Relaxed structures: Fm-3m CsF(100) on I4/mmm Na2HgO2(001)

5 cells of CsF(100) on 8 of Na2HgO2(001), with [031] along [1-10]; the film is strained by +0.7% and +0.7% in the plane and +0.0% along its normal. The learned potential PET-MAD placed the film on the substrate, for up to three pairs of terminations. DFT then relaxed up to 6 Å on each side of the interface, with the rest of the substrate held and the rest of the film rigid, and the same atoms of each slab alone.

The interface (35 Cs, 35 F, 24 Hg, 48 Na and 48 O atoms), relaxed in r2SCAN+rVV10:
190
Lattice="6.698 6.698 0 -6.698 6.698 0 0 0 51.84" pbc="T T F"
Na -1.667 1.674 6.687
Na -5.016 5.023 6.687
Na -1.667 5.023 6.687
Na 1.682 5.023 6.687
Na -5.016 8.372 6.687
Na -1.667 8.372 6.687
Na 1.682 8.373 6.687
Na -1.667 11.721 6.687
O -3.339 3.348 7.007
O 0.01 3.348 7.007
O -6.688 6.697 7.007
O -3.339 6.697 7.007
O 0.01 6.697 7.007
O 3.359 6.697 7.007
O -3.339 10.046 7.007
O 0.01 10.046 7.007
Hg -3.342 3.351 8.999
Hg 0.006 3.351 8.999
Hg -6.691 6.7 8.999
Hg -3.343 6.7 8.999
Hg 0.006 6.7 8.999
Hg 3.355 6.7 8.999
Hg -3.343 10.049 8.999
Hg 0.006 10.049 8.999
O -0.003 3.348 10.982
O 3.346 3.348 10.982
O -3.352 6.697 10.982
O -0.003 6.697 10.982
O 3.346 6.697 10.982
O 6.696 6.697 10.982
O -0.003 10.046 10.982
O 3.346 10.046 10.982
Na -1.675 1.674 11.343
Na 1.674 1.675 11.343
Na -5.024 5.023 11.343
Na -1.675 5.023 11.343
Na 1.674 5.024 11.343
Na 5.024 5.024 11.343
Na -1.675 8.372 11.343
Na 1.674 8.373 11.343
Na 0 0 13.268
Na -3.349 3.349 13.268
Na 0 3.349 13.268
Na 3.349 3.349 13.268
Na -3.349 6.698 13.268
Na 0 6.698 13.268
Na 3.349 6.698 13.268
Na 0 10.047 13.268
O -1.675 1.674 13.639
O 1.674 1.675 13.639
O -5.024 5.023 13.639
O -1.675 5.023 13.639
O 1.674 5.024 13.639
O 5.024 5.024 13.639
O -1.675 8.372 13.639
O 1.674 8.373 13.639
Hg -1.675 1.674 15.634
Hg 1.675 1.674 15.634
Hg -5.024 5.023 15.634
Hg -1.675 5.023 15.634
Hg 1.674 5.024 15.634
Hg 5.024 5.024 15.634
Hg -1.675 8.372 15.634
Hg 1.674 8.373 15.634
O -1.675 1.674 17.629
O 1.675 1.674 17.629
O -5.024 5.023 17.629
O -1.675 5.023 17.629
O 1.674 5.024 17.629
O 5.024 5.024 17.629
O -1.675 8.372 17.629
O 1.674 8.373 17.629
Na 0 0 17.999
Na -3.349 3.349 17.999
Na 0 3.349 17.999
Na 3.349 3.349 17.999
Na -3.349 6.698 17.999
Na 0 6.698 17.999
Na 3.349 6.698 17.999
Na 0 10.047 17.999
Na 1.662 1.68 19.919
Na -1.661 5.02 19.919
Na -1.67 8.387 19.919
Na 1.67 11.709 19.919
Na 1.679 5.039 19.957
Na 5.009 5.029 19.957
Na 1.689 8.369 19.957
Na 5.019 8.359 19.956
O -3.349 6.7 20.204
O 0 3.35 20.307
O 3.344 3.36 20.312
O 0.01 6.704 20.311
O 6.688 6.694 20.311
O 0 10.048 20.307
O 3.354 10.039 20.309
O 3.349 6.699 20.463
Hg -3.351 6.698 22.163
Hg -3.285 3.314 22.287
Hg -0.001 3.349 22.285
Hg 3.283 3.382 22.29
Hg 0.033 6.762 22.289
Hg -0.002 10.046 22.285
Hg -0.035 13.331 22.288
Hg 3.348 6.697 22.458
O -3.353 6.695 24.137
O -0.002 3.347 24.266
O 3.231 3.322 24.272
O -3.235 3.37 24.269
O -0.027 6.81 24.271
O -0.003 10.043 24.266
O 0.021 13.277 24.27
Na -4.938 4.971 24.383
Na -1.63 5.109 24.381
O 3.347 6.695 24.448
Na -5.075 8.282 24.386
Na -1.766 8.417 24.384
Na -1.502 1.592 24.838
Na 1.497 5.102 24.839
Na 1.754 8.545 24.838
Na -1.757 11.543 24.839
F -0.775 1.416 27.152
Cs 2.11 2.69 27.242
Cs -2.1 4.01 27.239
F 0.776 5.282 27.154
Cs -0.658 7.944 27.241
F 1.935 9.272 27.152
F -1.932 10.823 27.153
Cs 0.661 12.154 27.24
Cs 3.349 6.698 27.367
F -3.347 6.699 27.477
Cs -0.656 1.344 30.184
F 2.012 2.699 30.192
F -2.01 3.988 30.19
Cs 0.658 5.343 30.187
F -0.643 8.031 30.191
Cs 2.002 9.384 30.184
Cs -1.998 10.699 30.185
F 0.645 12.053 30.19
Cs -3.347 6.691 30.283
F 3.35 6.692 30.281
F -0.666 1.333 33.176
Cs 2.014 2.672 33.176
Cs -2.005 4.012 33.176
F 0.674 5.352 33.176
F -3.345 6.691 33.176
Cs 3.353 6.691 33.176
Cs -0.666 8.031 33.176
F 2.014 9.37 33.176
F -2.005 10.71 33.176
Cs 0.674 12.05 33.176
Cs -0.666 1.333 36.151
F 2.014 2.672 36.151
F -2.005 4.012 36.151
Cs 0.674 5.352 36.151
Cs -3.345 6.691 36.151
F 3.353 6.691 36.151
F -0.666 8.031 36.151
Cs 2.014 9.37 36.151
Cs -2.005 10.71 36.151
F 0.674 12.05 36.151
F -0.666 1.333 39.125
Cs 2.014 2.672 39.125
Cs -2.005 4.012 39.125
F 0.674 5.352 39.125
F -3.345 6.691 39.125
Cs 3.353 6.691 39.125
Cs -0.666 8.031 39.125
F 2.014 9.37 39.125
F -2.005 10.71 39.125
Cs 0.674 12.05 39.125
Cs -0.657 1.341 42.106
Cs 0.682 5.36 42.106
Cs -3.336 6.699 42.106
Cs 2.022 9.379 42.106
Cs -1.997 10.718 42.106
F 2.009 2.677 42.165
F -2.009 4.016 42.165
F 3.349 6.695 42.165
F -0.67 8.035 42.165
F 0.67 12.054 42.165
F -0.669 1.332 45.001
F 0.67 5.351 45.001
F -3.348 6.69 45.001
F 2.01 9.369 45.001
F -2.009 10.709 45.001
Cs 2.012 2.673 45.106
Cs -2.007 4.012 45.106
Cs 3.352 6.692 45.106
Cs -0.667 8.031 45.106
Cs 0.672 12.05 45.106

The strained slab of Fm-3m CsF(100) alone (35 Cs and 35 F atoms), relaxed in r2SCAN+rVV10:
70
Lattice="6.698 6.698 0 -6.698 6.698 0 0 0 32" pbc="T T F"
Cs 2.011 2.687 7.03
Cs -2.01 4.02 7.028
Cs -0.667 8.041 7.028
Cs 0.667 12.063 7.03
F -0.667 1.341 7.138
F 0.667 5.371 7.138
F -3.352 6.703 7.128
Cs 3.349 6.704 7.051
F 2.012 9.386 7.137
F -2.016 10.722 7.139
F 2.013 2.677 9.984
F -2.015 4.017 9.982
Cs -3.343 6.692 10.049
F 3.347 6.697 9.982
F -0.671 8.033 9.983
F 0.672 12.061 9.984
Cs -0.662 1.336 10.051
Cs 0.668 5.35 10.051
Cs 2.01 9.377 10.05
Cs -2.004 10.708 10.052
F -0.664 1.33 13.043
Cs 2.015 2.669 13.043
Cs -2.004 4.009 13.043
F 0.676 5.349 13.043
F -3.343 6.688 13.043
Cs 3.355 6.688 13.043
Cs -0.664 8.028 13.043
F 2.015 9.367 13.043
F -2.004 10.707 13.043
Cs 0.676 12.047 13.043
Cs -0.664 1.33 16.017
F 2.015 2.669 16.017
F -2.004 4.009 16.017
Cs 0.676 5.349 16.017
Cs -3.343 6.688 16.017
F 3.355 6.688 16.017
F -0.664 8.028 16.017
Cs 2.015 9.367 16.017
Cs -2.004 10.707 16.017
F 0.676 12.047 16.017
F -0.664 1.33 18.992
Cs 2.015 2.669 18.992
Cs -2.004 4.009 18.992
F 0.676 5.349 18.992
F -3.343 6.688 18.992
Cs 3.355 6.688 18.992
Cs -0.664 8.028 18.992
F 2.015 9.367 18.992
F -2.004 10.707 18.992
Cs 0.676 12.047 18.992
Cs -0.656 1.338 21.973
F 2.011 2.674 22.032
F -2.008 4.013 22.032
Cs 0.684 5.357 21.973
Cs -3.335 6.696 21.973
F 3.351 6.692 22.032
F -0.668 8.032 22.032
Cs 2.024 9.376 21.973
Cs -1.995 10.715 21.973
F 0.671 12.051 22.032
F -0.667 1.329 24.867
F 0.672 5.348 24.867
F -3.347 6.687 24.867
F 2.012 9.366 24.867
F -2.007 10.706 24.867
Cs 2.014 2.67 24.972
Cs -2.005 4.009 24.972
Cs 3.353 6.689 24.972
Cs -0.666 8.028 24.972
Cs 0.674 12.047 24.972
